Relaxed structures from a DFT study of an adlayer of CH3C on Mo(110)

They can include metastable forms and reference structures, such as a clean host or a free molecule. Learned potentials proposed many of the starting structures, and made any amorphous part.

A slab (C24H36Mo64), relaxed in rev-vdW-DF2 with the first 32 atoms held:
124
Lattice="10.9074 0 0 -3.6358 10.2836 0 0 0 25" pbc="T T F"
Mo 0 0 6
Mo 2.727 0 6
Mo 5.454 0 6
Mo 8.181 0 6
Mo -0.909 2.571 6
Mo 1.818 2.571 6
Mo 4.545 2.571 6
Mo 7.272 2.571 6
Mo -1.818 5.142 6
Mo 0.909 5.142 6
Mo 3.636 5.142 6
Mo 6.363 5.142 6
Mo -2.727 7.713 6
Mo 0 7.713 6
Mo 2.727 7.713 6
Mo 5.454 7.713 6
Mo 0.909 1.285 8.226
Mo 3.636 1.285 8.226
Mo 6.363 1.285 8.226
Mo 9.089 1.285 8.226
Mo 0 3.856 8.226
Mo 2.727 3.856 8.226
Mo 5.454 3.856 8.226
Mo 8.181 3.856 8.226
Mo -0.909 6.427 8.226
Mo 1.818 6.427 8.226
Mo 4.545 6.427 8.226
Mo 7.272 6.427 8.226
Mo -1.818 8.998 8.226
Mo 0.909 8.998 8.226
Mo 3.636 8.998 8.226
Mo 6.363 8.998 8.226
Mo 10.902 0.007 10.436
Mo 4.554 2.547 10.447
Mo 1.806 2.577 10.439
Mo 7.271 2.576 10.437
Mo 3.65 5.138 10.445
Mo 6.396 5.118 10.428
Mo 9.081 5.141 10.437
Mo -2.699 7.71 10.449
Mo 0.005 7.712 10.416
Mo 5.458 7.7 10.444
Mo 1.819 10.281 10.417
Mo 8.151 0.018 10.461
Mo 9.963 2.596 10.478
Mo 0.88 5.161 10.463
Mo 2.717 7.718 10.468
Mo -0.886 10.267 10.465
Mo 0.904 1.29 12.642
Mo 2.709 3.857 12.636
Mo 4.61 6.377 12.607
Mo 6.36 9.011 12.623
Mo 3.627 1.266 12.737
Mo 6.339 1.259 12.683
Mo 9.064 1.305 12.748
Mo 5.423 3.796 12.723
Mo -0.036 3.878 12.744
Mo 8.127 3.893 12.749
Mo 1.84 6.44 12.726
Mo -0.887 6.462 12.684
Mo 7.32 6.481 12.73
Mo -1.797 9.014 12.73
Mo 0.915 8.998 12.669
Mo 3.632 8.975 12.726
C 5.406 0.002 14.048
C -0.309 2.145 14.034
C 7.373 2.426 14.04
C 1.496 4.694 14.047
C -1.731 5.157 14.038
C 6.064 5.346 13.995
C 3.424 7.229 14.018
C 0.056 7.712 14.046
C 7.564 8.162 14.049
C 5.153 9.858 14.039
C 2.101 0.445 14.07
C 3.931 3.018 14.051
C -0.36 2.284 15.514
C 7.371 2.381 15.533
C 3.942 2.967 15.54
C 1.439 4.85 15.527
C -1.816 5.267 15.526
C 6.064 5.299 15.486
C 3.513 7.182 15.509
C 0.14 7.73 15.54
C 7.638 8.264 15.537
C 4.975 9.756 15.514
C 1.703 10.272 15.544
C 2.073 0.388 15.559
H 1.171 5.856 15.841
H -2.154 6.26 15.828
H 4.547 7.329 15.832
H 3.928 9.779 15.827
H 4.314 0.128 15.894
H 1.064 0.569 15.935
H 7.688 1.403 15.892
H 0.646 2.442 15.918
H 2.926 2.816 15.924
H -0.988 3.111 15.852
H 6.326 4.318 15.883
H 5.069 5.532 15.873
H 6.753 6.008 15.948
H 3.201 6.212 15.903
H 1.171 7.596 15.878
H 5.385 8.816 15.884
H 7.41 9.282 15.86
H 5.942 0.758 16.026
H 2.714 1.129 16.039
H 10.167 1.386 16.015
H 4.56 2.163 15.953
H 6.377 2.564 15.954
H 8.051 3.088 16.012
H 4.296 3.901 15.986
H 0.731 4.178 16.012
H 2.41 4.631 15.982
H 8.389 4.576 15.993
H -0.844 5.102 16.001
H -0.462 6.971 16.04
H 6.907 7.619 16.041
H 2.93 7.94 16.045
H -2.285 8.017 15.954
H -0.154 8.691 15.96
H 2.028 9.317 15.965
H -1.283 9.704 15.973
H 9.131 0.252 16.082

A slab (C24H36Mo64), relaxed in rev-vdW-DF2 with the first 32 atoms held:
124
Lattice="10.9074 0 0 -3.6358 10.2836 0 0 0 25" pbc="T T F"
Mo 0 0 6
Mo 2.727 0 6
Mo 5.454 0 6
Mo 8.181 0 6
Mo -0.909 2.571 6
Mo 1.818 2.571 6
Mo 4.545 2.571 6
Mo 7.272 2.571 6
Mo -1.818 5.142 6
Mo 0.909 5.142 6
Mo 3.636 5.142 6
Mo 6.363 5.142 6
Mo -2.727 7.713 6
Mo 0 7.713 6
Mo 2.727 7.713 6
Mo 5.454 7.713 6
Mo 0.909 1.285 8.226
Mo 3.636 1.285 8.226
Mo 6.363 1.285 8.226
Mo 9.089 1.285 8.226
Mo 0 3.856 8.226
Mo 2.727 3.856 8.226
Mo 5.454 3.856 8.226
Mo 8.181 3.856 8.226
Mo -0.909 6.427 8.226
Mo 1.818 6.427 8.226
Mo 4.545 6.427 8.226
Mo 7.272 6.427 8.226
Mo -1.818 8.998 8.226
Mo 0.909 8.998 8.226
Mo 3.636 8.998 8.226
Mo 6.363 8.998 8.226
Mo 2.72 0 10.44
Mo 8.182 0.003 10.422
Mo 4.547 2.573 10.435
Mo 9.996 2.571 10.425
Mo 0.911 5.142 10.423
Mo 6.363 5.141 10.436
Mo -2.72 7.717 10.438
Mo 2.726 7.712 10.421
Mo 10.885 0.018 10.462
Mo 1.792 2.59 10.458
Mo 7.294 2.551 10.46
Mo -1.792 5.121 10.457
Mo 3.615 5.159 10.463
Mo 0.019 7.697 10.463
Mo 5.431 7.731 10.462
Mo 1.836 10.265 10.462
Mo 3.625 1.298 12.613
Mo 7.283 6.425 12.606
Mo 0.886 1.295 12.725
Mo 6.373 1.275 12.731
Mo 9.086 1.28 12.702
Mo 0.011 3.866 12.69
Mo 2.724 3.879 12.733
Mo 5.463 3.85 12.651
Mo 8.205 3.854 12.733
Mo -0.876 6.437 12.726
Mo 1.827 6.444 12.688
Mo 4.538 6.436 12.735
Mo -1.827 9.003 12.673
Mo 0.925 9.01 12.723
Mo 3.63 8.997 12.673
Mo 6.335 8.99 12.723
C 4.829 0.446 14.033
C 2.413 2.148 14.025
C 9.95 2.617 14.037
C 6.674 2.984 14.047
C 0.946 5.132 14.04
C 8.488 5.564 14.017
C 6.07 7.255 14.036
C 2.729 7.724 14.042
C -3.056 9.869 14.046
C 4.563 10.246 14.038
C 4.256 4.716 14.053
C -0.603 8.128 14.054
C 4.779 0.529 15.52
C 2.323 2.174 15.51
C 9.872 2.685 15.53
C 6.81 2.862 15.526
C 4.229 4.824 15.539
C 0.99 5.125 15.538
C 8.673 5.702 15.486
C 6.169 7.161 15.521
C 2.747 7.737 15.538
C -0.379 8.187 15.526
C -3.301 9.998 15.508
C 4.54 10.132 15.529
H 0.157 0.744 15.822
H 7.119 1.866 15.849
H -1.242 5.404 15.831
H 6.29 6.119 15.822
H -2.362 6.747 15.777
H 0.648 8.429 15.786
H 6.74 9.43 15.838
H 7.188 0.073 15.94
H 3.804 0.212 15.897
H 2.045 1.199 15.92
H 4.925 1.557 15.855
H 1.621 2.914 15.896
H 7.537 3.56 15.947
H 9.562 3.672 15.871
H 2.009 5.013 15.911
H 3.833 5.774 15.902
H 3.748 7.541 15.927
H 7.045 7.693 15.901
H 4.774 9.119 15.852
H 8.885 0.493 16.049
H 9.147 1.996 15.96
H 3.294 2.409 15.956
H -0.077 2.474 16.017
H 5.858 3.071 16.032
H 3.647 4.033 16.02
H 0.402 4.328 15.994
H 5.241 4.741 15.95
H 0.61 6.061 15.96
H 2.091 7.002 16
H 2.476 8.711 15.95
H -0.996 8.974 15.981
H 7.941 5.136 16.079
H -0.632 7.271 16.064
H 5.316 7.536 16.1
H -2.454 9.627 16.107
H 1.887 10.215 16.059

A slab (C24H36Mo64), relaxed in rev-vdW-DF2 with the first 32 atoms held:
124
Lattice="10.9074 0 0 -3.6358 10.2836 0 0 0 25" pbc="T T F"
Mo 0 0 6
Mo 2.727 0 6
Mo 5.454 0 6
Mo 8.181 0 6
Mo -0.909 2.571 6
Mo 1.818 2.571 6
Mo 4.545 2.571 6
Mo 7.272 2.571 6
Mo -1.818 5.142 6
Mo 0.909 5.142 6
Mo 3.636 5.142 6
Mo 6.363 5.142 6
Mo -2.727 7.713 6
Mo 0 7.713 6
Mo 2.727 7.713 6
Mo 5.454 7.713 6
Mo 0.909 1.285 8.226
Mo 3.636 1.285 8.226
Mo 6.363 1.285 8.226
Mo 9.089 1.285 8.226
Mo 0 3.856 8.226
Mo 2.727 3.856 8.226
Mo 5.454 3.856 8.226
Mo 8.181 3.856 8.226
Mo -0.909 6.427 8.226
Mo 1.818 6.427 8.226
Mo 4.545 6.427 8.226
Mo 7.272 6.427 8.226
Mo -1.818 8.998 8.226
Mo 0.909 8.998 8.226
Mo 3.636 8.998 8.226
Mo 6.363 8.998 8.226
Mo 5.454 0.001 10.423
Mo 10.905 -0.001 10.437
Mo 1.818 2.569 10.436
Mo 7.272 2.572 10.424
Mo -1.818 5.143 10.423
Mo 3.634 5.141 10.437
Mo 0.001 7.714 10.423
Mo 5.454 7.711 10.436
Mo 8.16 0.018 10.463
Mo 4.572 2.555 10.458
Mo 9.975 2.591 10.458
Mo 6.386 5.129 10.463
Mo 0.889 5.16 10.463
Mo -2.7 7.697 10.458
Mo 2.703 7.733 10.458
Mo -0.885 10.271 10.463
Mo 0.898 1.292 12.634
Mo 2.736 3.848 12.634
Mo 4.534 6.434 12.634
Mo 6.372 8.99 12.634
Mo 3.642 1.265 12.728
Mo 6.353 1.277 12.689
Mo 9.068 1.284 12.729
Mo 5.466 3.843 12.729
Mo 8.176 3.844 12.689
Mo -0.017 3.864 12.729
Mo -0.919 6.419 12.689
Mo 1.796 6.426 12.728
Mo 7.277 6.407 12.728
Mo -1.806 8.985 12.73
Mo 0.904 8.986 12.689
Mo 3.619 9.005 12.729
C 2.12 0.447 14.032
C -0.309 2.157 14.043
C 7.24 2.586 14.042
C 3.951 2.999 14.044
C 1.532 4.721 14.031
C -1.793 5.117 14.042
C 5.756 5.589 14.032
C 3.327 7.298 14.043
C -0.033 7.729 14.042
C 7.587 8.14 14.043
C 5.169 9.862 14.031
C 1.843 10.259 14.042
C 2.075 0.373 15.517
C -0.506 2.14 15.519
C 7.225 2.59 15.54
C 4.002 2.809 15.52
C 1.475 4.653 15.516
C -1.786 5.105 15.539
C 5.711 5.515 15.517
C 3.13 7.281 15.519
C -0.047 7.732 15.54
C 7.637 7.951 15.519
C 5.111 9.795 15.517
C 1.85 10.247 15.54
H 1.089 0.026 15.841
H 4.309 1.806 15.81
H 9.353 2.092 15.807
H 1.476 3.606 15.837
H 4.724 5.166 15.84
H 7.945 6.948 15.81
H 2.081 7.234 15.807
H 5.112 8.749 15.838
H 6.213 2.683 15.936
H -1.363 4.182 15.937
H -1.059 7.824 15.937
H 2.273 9.324 15.938
H 4.474 0.037 15.953
H 6.048 0.783 15.983
H -0.024 1.268 15.97
H 2.22 1.351 15.987
H 7.63 1.662 15.955
H -0.076 3.001 16.035
H 3.02 2.972 15.972
H 7.81 3.394 15.983
H 4.67 3.504 16.034
H 6.432 4.822 15.964
H 0.58 5.1 15.962
H 2.347 5.114 15.989
H 8.11 5.179 15.952
H -1.224 5.925 15.983
H 3.611 6.409 15.97
H 5.854 6.492 15.988
H 0.359 6.803 15.954
H 3.561 8.141 16.035
H 6.655 8.114 15.971
H 0.538 8.535 15.983
H -2.603 8.646 16.034
H -0.84 9.963 15.964
H 4.216 10.243 15.961
H 5.983 10.256 15.989

A slab (C26H39Mo64), relaxed in rev-vdW-DF2 with the first 32 atoms held:
129
Lattice="10.9074 0 0 -3.6358 10.2836 0 0 0 25" pbc="T T F"
Mo 0 0 6
Mo 2.727 0 6
Mo 5.454 0 6
Mo 8.181 0 6
Mo -0.909 2.571 6
Mo 1.818 2.571 6
Mo 4.545 2.571 6
Mo 7.272 2.571 6
Mo -1.818 5.142 6
Mo 0.909 5.142 6
Mo 3.636 5.142 6
Mo 6.363 5.142 6
Mo -2.727 7.713 6
Mo 0 7.713 6
Mo 2.727 7.713 6
Mo 5.454 7.713 6
Mo 0.909 1.285 8.226
Mo 3.636 1.285 8.226
Mo 6.363 1.285 8.226
Mo 9.089 1.285 8.226
Mo 0 3.856 8.226
Mo 2.727 3.856 8.226
Mo 5.454 3.856 8.226
Mo 8.181 3.856 8.226
Mo -0.909 6.427 8.226
Mo 1.818 6.427 8.226
Mo 4.545 6.427 8.226
Mo 7.272 6.427 8.226
Mo -1.818 8.998 8.226
Mo 0.909 8.998 8.226
Mo 3.636 8.998 8.226
Mo 6.363 8.998 8.226
Mo 10.001 2.521 10.378
Mo 4.542 2.615 10.449
Mo 7.244 2.582 10.435
Mo 9.085 5.096 10.419
Mo 6.366 5.159 10.442
Mo -3.61 10.215 10.434
Mo -0.896 10.277 10.444
Mo 4.536 10.281 10.445
Mo 5.421 0.06 10.485
Mo 1.851 2.558 10.464
Mo 0.919 5.139 10.486
Mo 3.634 5.198 10.481
Mo -2.709 7.661 10.453
Mo 0.015 7.715 10.47
Mo 2.707 7.746 10.485
Mo 5.476 7.708 10.47
Mo 0.014 3.535 12.518
Mo 0.944 0.875 12.646
Mo 9.131 1.266 12.644
Mo 8.174 3.728 12.73
Mo 5.466 3.973 12.682
Mo -0.948 6.039 12.675
Mo -1.8 8.661 12.661
Mo 3.599 9.072 12.685
Mo 0.862 9.505 12.734
Mo 6.418 1.398 12.833
Mo 3.638 1.713 12.78
Mo 2.659 4.423 12.777
Mo 7.284 6.329 12.76
Mo 4.568 6.59 12.827
Mo 6.345 8.951 12.79
Mo 1.666 6.854 12.895
C 1.759 2.633 13.309
C -0.124 7.756 13.546
C 0.724 5.072 13.731
C 2.708 0.035 13.758
C 10.349 0.459 14.06
C 8.027 2.192 14.141
C 8.712 5.198 14.106
C 5.887 5.379 14.115
C 7.631 7.95 14.067
C 2.552 10.033 14.143
C 5.251 2.495 14.153
C 3.146 6.016 14.198
C 4.854 8.367 14.16
C 2.523 2.799 14.549
H 3.366 2.058 14.652
H 3.052 3.786 14.693
H 1.657 7.464 14.789
C 0.554 7.75 14.869
C 0.563 4.588 15.146
H -0.097 3.696 15.164
C 2.709 0.003 15.281
H 0.621 8.728 15.334
C 10.614 0.756 15.503
H 1.954 2.589 15.464
C 7.937 7.93 15.523
H 0.054 1.796 15.629
C 8.149 2.334 15.615
C 5.859 5.217 15.585
C 8.848 5.252 15.596
H 0.127 7.047 15.603
C 4.981 8.44 15.637
C 2.504 9.896 15.629
H 3.71 0.123 15.703
H 2.109 0.794 15.736
C 5.04 2.462 15.652
H 1.472 4.306 15.663
C 3.014 5.96 15.712
H -1.905 7.784 15.725
H -1.312 9.356 15.69
H 0.106 5.318 15.81
H 9.179 2.565 15.898
H 6.506 4.406 15.92
H 4.872 4.943 15.928
H -1.428 6.081 15.935
H 5.27 9.449 15.945
H 0.466 0.128 15.963
H 4.514 1.568 15.994
H 7.552 3.157 16.018
H 4.443 3.293 16.044
H 9.258 4.349 16.04
H 7.442 7.112 16.049
H 5.749 7.774 16.026
H 7.619 8.838 16.038
H 2.485 8.852 15.961
H 7.041 0.05 16.07
H 5.308 0.102 16.14
H 9.725 0.662 16.137
H 7.899 5.414 16.095
H 2.068 6.342 16.117
H 7.87 1.436 16.186
H 5.978 2.464 16.207
H 3.099 4.95 16.151
H 6.12 6.113 16.163
H 3.805 6.541 16.184
H 4.069 8.211 16.19

A slab (C26H39Mo64), relaxed in rev-vdW-DF2 with the first 32 atoms held:
129
Lattice="10.9074 0 0 -3.6358 10.2836 0 0 0 25" pbc="T T F"
Mo 0 0 6
Mo 2.727 0 6
Mo 5.454 0 6
Mo 8.181 0 6
Mo -0.909 2.571 6
Mo 1.818 2.571 6
Mo 4.545 2.571 6
Mo 7.272 2.571 6
Mo -1.818 5.142 6
Mo 0.909 5.142 6
Mo 3.636 5.142 6
Mo 6.363 5.142 6
Mo -2.727 7.713 6
Mo 0 7.713 6
Mo 2.727 7.713 6
Mo 5.454 7.713 6
Mo 0.909 1.285 8.226
Mo 3.636 1.285 8.226
Mo 6.363 1.285 8.226
Mo 9.089 1.285 8.226
Mo 0 3.856 8.226
Mo 2.727 3.856 8.226
Mo 5.454 3.856 8.226
Mo 8.181 3.856 8.226
Mo -0.909 6.427 8.226
Mo 1.818 6.427 8.226
Mo 4.545 6.427 8.226
Mo 7.272 6.427 8.226
Mo -1.818 8.998 8.226
Mo 0.909 8.998 8.226
Mo 3.636 8.998 8.226
Mo 6.363 8.998 8.226
Mo 8.164 0.015 10.443
Mo -0.883 2.508 10.409
Mo 7.252 2.582 10.412
Mo 9.103 5.084 10.403
Mo 6.367 5.162 10.429
Mo 5.419 0.069 10.466
Mo 1.842 2.554 10.454
Mo 4.534 2.623 10.458
Mo 0.931 5.114 10.48
Mo 3.617 5.179 10.516
Mo -2.71 7.668 10.455
Mo 0.014 7.716 10.468
Mo 2.712 7.747 10.457
Mo 5.468 7.716 10.462
Mo -3.606 10.215 10.453
Mo -0.899 10.265 10.461
Mo 9.087 1.279 12.646
Mo 0.121 3.485 12.622
Mo -0.949 5.992 12.626
Mo 3.571 9.119 12.645
Mo 0.938 0.895 12.71
Mo 3.556 1.626 12.696
Mo 8.215 3.749 12.679
Mo 5.51 3.973 12.684
Mo 7.275 6.34 12.749
Mo -1.832 8.634 12.693
Mo 6.371 1.424 12.793
Mo 2.76 4.223 12.842
Mo 4.535 6.592 12.781
Mo 1.725 6.726 12.771
Mo 6.298 8.975 12.774
Mo 0.859 9.463 12.807
C -0.077 7.674 13.392
C 0.749 5.088 13.736
C 1.768 2.544 13.753
C -0.918 10.244 13.812
C 10.296 0.533 14.104
C 7.827 2.326 14.124
C 4.665 2.727 14.074
C 8.645 5.212 14.078
C 5.806 5.558 14.071
C 7.585 7.965 14.071
C 4.775 8.363 14.115
C 2.543 10.169 14.142
C 3.139 5.828 14.171
H 1.818 7.384 14.579
C 0.774 7.86 14.584
H 1.023 8.934 14.771
C 0.48 4.886 15.185
C 1.872 2.567 15.252
H -0.254 4.078 15.317
C -0.926 9.974 15.307
C 5.831 5.154 15.489
H 0.319 7.513 15.526
H -0.929 8.904 15.509
C 10.352 0.779 15.573
H 2.379 1.69 15.626
C 7.972 2.412 15.603
C 4.676 2.533 15.558
H 2.469 3.405 15.608
C 8.743 5.404 15.559
C 7.716 8.048 15.556
C 4.791 8.314 15.594
C 2.523 10.092 15.641
H 6.555 4.361 15.651
H 0.051 5.773 15.651
C 3.058 5.893 15.683
H 1.822 0.052 15.825
H 3.586 0.082 15.844
H -0.595 1.854 15.758
H 0.918 2.615 15.773
H 1.325 4.625 15.799
H 4.875 4.769 15.802
H -1.526 6.252 15.822
H 4.173 1.613 15.852
H 5.692 2.485 15.949
H 8.938 2.846 15.871
H -2.178 7.893 15.934
H 7.378 9.009 15.938
H 7.786 5.64 16.001
H 5.385 7.484 15.972
H 3.798 8.211 16.03
H 5.234 9.209 16.037
H 3.527 10.281 16.025
H 0.348 0.437 16.09
H 9.503 0.367 16.131
H 5.507 0.535 16.125
H 7.915 1.452 16.123
H 7.239 3.059 16.097
H 4.169 3.316 16.132
H 9.119 4.549 16.126
H 3.934 6.374 16.099
H 2.2 6.453 16.085
H 7.117 7.294 16.068
H 2.247 9.109 16.054
H 3.012 4.911 16.181
H 6.068 5.953 16.213
